Relaxed surfaces of Pd3Fe7 (P4/mmm)

Miller indices refer to the conventional cell with roughly a = 3.7 Å, c = 18.7 Å. A slab's termination, or an adsorbate's site, needn't be the most stable one. Unless it was free, the lattice is the bulk crystal's, which may come from another functional.

A (115) slab with O added as an adsorbate (56 Fe, 1 O and 24 Pd atoms, net moment 171.6 μB), relaxed in RPBE with the first 40 atoms held:
81
Lattice="5.4687 0 0 2.7344 22.7824 0 0 0 20.9994" pbc="T T F"
Pd 5.469 5.546 5.733
Fe 1.381 7.814 5.746
Fe 4.088 7.814 5.746
Pd 2.734 10.071 5.804
Pd 2.734 1.035 5.946
Fe 1.345 3.298 5.905
Fe 4.124 3.298 5.905
Fe 2.734 5.661 5.915
Fe 5.469 10.085 5.899
Fe 4.16 12.299 6.041
Fe 6.777 12.299 6.041
Fe 5.469 1.148 6.129
Pd 2.734 14.755 6.104
Pd 5.469 14.77 6.116
Pd 2.734 19.295 6.115
Fe 4.128 21.559 6.07
Fe 6.809 21.559 6.07
Fe 4.107 17.048 6.303
Fe 6.831 17.048 6.303
Fe 5.469 19.397 6.295
Fe 2.734 8.22 7.838
Fe 1.341 6.034 7.923
Fe 4.128 6.034 7.923
Pd 5.469 8.302 7.929
Fe 5.469 3.746 7.989
Pd 2.734 3.799 8.044
Fe 1.369 10.596 8.05
Fe 4.1 10.596 8.05
Fe 1.387 1.549 8.144
Fe 4.081 1.549 8.144
Pd 2.734 12.953 8.172
Pd 5.469 12.97 8.217
Fe 5.469 22.017 8.157
Pd 2.734 22.077 8.208
Fe 4.085 19.83 8.307
Fe 6.853 19.83 8.307
Fe 4.104 15.291 8.375
Fe 6.834 15.291 8.375
Fe 2.734 17.602 8.394
Pd 5.469 17.581 8.451
Pd 2.734 6.671 10.051
Fe 5.469 6.65 10.108
Fe 1.364 8.951 10.13
Fe 4.105 8.951 10.13
Fe 1.348 4.426 10.191
Fe 4.12 4.426 10.191
Fe 2.734 2.248 10.341
Pd 5.469 2.18 10.291
Pd 2.734 11.257 10.273
Pd 5.469 11.286 10.33
Fe 4.093 13.626 10.448
Fe 6.845 13.626 10.448
Fe 4.127 22.708 10.352
Fe 6.811 22.708 10.352
Pd 5.469 20.435 10.467
Fe 2.734 20.509 10.497
Pd 2.734 15.925 10.581
Fe 5.469 15.969 10.637
Fe 4.09 18.186 10.586
Fe 6.847 18.186 10.586
Fe 2.734 4.894 12.21
Fe 1.378 7.221 12.208
Fe 4.09 7.221 12.208
Fe 5.469 0.413 12.391
Fe 1.386 2.753 12.439
Fe 4.083 2.753 12.439
Pd 5.469 4.999 12.387
Pd 2.734 9.488 12.39
Pd 5.469 9.5 12.408
Fe 1.434 11.936 12.454
Fe 4.035 11.936 12.454
Pd 2.734 0.531 12.553
Fe 2.734 14.18 12.605
Fe 4.096 21.071 12.589
Fe 6.842 21.071 12.589
Pd 5.469 14.151 12.673
Pd 2.734 18.841 12.707
Fe 5.469 18.787 12.66
Fe 4.071 16.456 12.782
Fe 6.866 16.456 12.782
O 5.469 17.251 13.794

A (115) slab with O added as an adsorbate (56 Fe, 1 O and 24 Pd atoms, net moment 171.4 μB), relaxed in RPBE with the first 40 atoms held:
81
Lattice="5.4687 0 0 2.7344 22.7824 0 0 0 20.9994" pbc="T T F"
Pd 5.469 5.546 5.733
Fe 1.381 7.814 5.746
Fe 4.088 7.814 5.746
Pd 2.734 10.071 5.804
Pd 2.734 1.035 5.946
Fe 1.345 3.298 5.905
Fe 4.124 3.298 5.905
Fe 2.734 5.661 5.915
Fe 5.469 10.085 5.899
Fe 4.16 12.299 6.041
Fe 6.777 12.299 6.041
Fe 5.469 1.148 6.129
Pd 2.734 14.755 6.104
Pd 5.469 14.77 6.116
Pd 2.734 19.295 6.115
Fe 4.128 21.559 6.07
Fe 6.809 21.559 6.07
Fe 4.107 17.048 6.303
Fe 6.831 17.048 6.303
Fe 5.469 19.397 6.295
Fe 2.734 8.22 7.838
Fe 1.341 6.034 7.923
Fe 4.128 6.034 7.923
Pd 5.469 8.302 7.929
Fe 5.469 3.746 7.989
Pd 2.734 3.799 8.044
Fe 1.369 10.596 8.05
Fe 4.1 10.596 8.05
Fe 1.387 1.549 8.144
Fe 4.081 1.549 8.144
Pd 2.734 12.953 8.172
Pd 5.469 12.97 8.217
Fe 5.469 22.017 8.157
Pd 2.734 22.077 8.208
Fe 4.085 19.83 8.307
Fe 6.853 19.83 8.307
Fe 4.104 15.291 8.375
Fe 6.834 15.291 8.375
Fe 2.734 17.602 8.394
Pd 5.469 17.581 8.451
Fe 5.469 6.644 10.095
Pd 2.734 6.66 10.05
Fe 1.368 8.958 10.135
Fe 4.1 8.958 10.135
Fe 1.356 4.399 10.196
Fe 4.112 4.399 10.196
Pd 5.469 2.166 10.304
Pd 2.734 11.278 10.287
Pd 5.469 11.291 10.327
Fe 4.11 22.68 10.349
Fe 6.827 22.68 10.349
Fe 2.734 2.236 10.358
Fe 4.106 13.645 10.447
Fe 6.831 13.645 10.447
Pd 5.469 20.43 10.447
Fe 2.734 20.489 10.518
Pd 2.734 15.931 10.577
Fe 4.076 18.195 10.582
Fe 6.862 18.195 10.582
Fe 5.469 16.015 10.661
Fe 2.734 4.885 12.196
Fe 1.373 7.264 12.186
Fe 4.095 7.264 12.186
Fe 5.469 0.297 12.434
Pd 5.469 5.043 12.359
Pd 2.734 9.518 12.402
Pd 5.469 9.529 12.418
Pd 2.734 0.393 12.505
Fe 1.423 2.734 12.504
Fe 4.046 2.734 12.504
Fe 4.048 11.959 12.463
Fe 6.889 11.959 12.463
Fe 2.734 14.163 12.612
Fe 5.469 18.578 12.596
Fe 4.076 20.921 12.582
Fe 6.861 20.921 12.582
Pd 5.469 14.18 12.696
Fe 4.114 16.428 12.765
Fe 6.823 16.428 12.765
Pd 2.734 18.684 12.773
O 5.469 1.914 13.475

A (115) slab (56 Fe and 24 Pd atoms, net moment 171.9 μB), relaxed in RPBE with the first 40 atoms held:
80
Lattice="5.4687 0 0 2.7344 22.7824 0 0 0 20.9994" pbc="T T F"
Pd 5.469 5.546 5.733
Fe 1.381 7.814 5.746
Fe 4.088 7.814 5.746
Pd 2.734 10.071 5.804
Pd 2.734 1.035 5.946
Fe 1.345 3.298 5.905
Fe 4.124 3.298 5.905
Fe 2.734 5.661 5.915
Fe 5.469 10.085 5.899
Fe 4.16 12.299 6.041
Fe 6.777 12.299 6.041
Fe 5.469 1.148 6.129
Pd 2.734 14.755 6.104
Pd 5.469 14.77 6.116
Pd 2.734 19.295 6.115
Fe 4.128 21.559 6.07
Fe 6.809 21.559 6.07
Fe 4.107 17.048 6.303
Fe 6.831 17.048 6.303
Fe 5.469 19.397 6.295
Fe 2.734 8.22 7.838
Fe 1.341 6.034 7.923
Fe 4.128 6.034 7.923
Pd 5.469 8.302 7.929
Fe 5.469 3.746 7.989
Pd 2.734 3.799 8.044
Fe 1.369 10.596 8.05
Fe 4.1 10.596 8.05
Fe 1.387 1.549 8.144
Fe 4.081 1.549 8.144
Pd 2.734 12.953 8.172
Pd 5.469 12.97 8.217
Fe 5.469 22.017 8.157
Pd 2.734 22.077 8.208
Fe 4.085 19.83 8.307
Fe 6.853 19.83 8.307
Fe 4.104 15.291 8.375
Fe 6.834 15.291 8.375
Fe 2.734 17.602 8.394
Pd 5.469 17.581 8.451
Pd 2.734 6.648 10.053
Fe 5.469 6.627 10.111
Fe 1.368 8.938 10.125
Fe 4.1 8.938 10.125
Fe 1.351 4.398 10.194
Fe 4.118 4.398 10.194
Fe 2.734 2.212 10.346
Pd 5.469 2.151 10.294
Pd 2.734 11.26 10.285
Pd 5.469 11.276 10.327
Fe 4.121 22.679 10.358
Fe 6.817 22.679 10.358
Fe 4.103 13.631 10.451
Fe 6.835 13.631 10.451
Pd 5.469 20.429 10.458
Fe 2.734 20.482 10.512
Pd 2.734 15.926 10.574
Fe 4.076 18.192 10.578
Fe 6.861 18.192 10.578
Fe 5.469 16.002 10.66
Fe 2.734 4.828 12.209
Fe 1.373 7.173 12.205
Fe 4.096 7.173 12.205
Fe 5.469 0.293 12.379
Fe 1.394 2.663 12.436
Fe 4.075 2.663 12.436
Pd 5.469 4.927 12.389
Pd 2.734 9.451 12.382
Pd 5.469 9.464 12.393
Fe 4.046 11.916 12.463
Fe 6.891 11.916 12.463
Pd 2.734 0.404 12.558
Fe 2.734 14.131 12.605
Fe 5.469 18.563 12.59
Fe 4.078 20.923 12.6
Fe 6.859 20.923 12.6
Pd 5.469 14.148 12.698
Fe 4.115 16.406 12.759
Fe 6.822 16.406 12.759
Pd 2.734 18.673 12.771
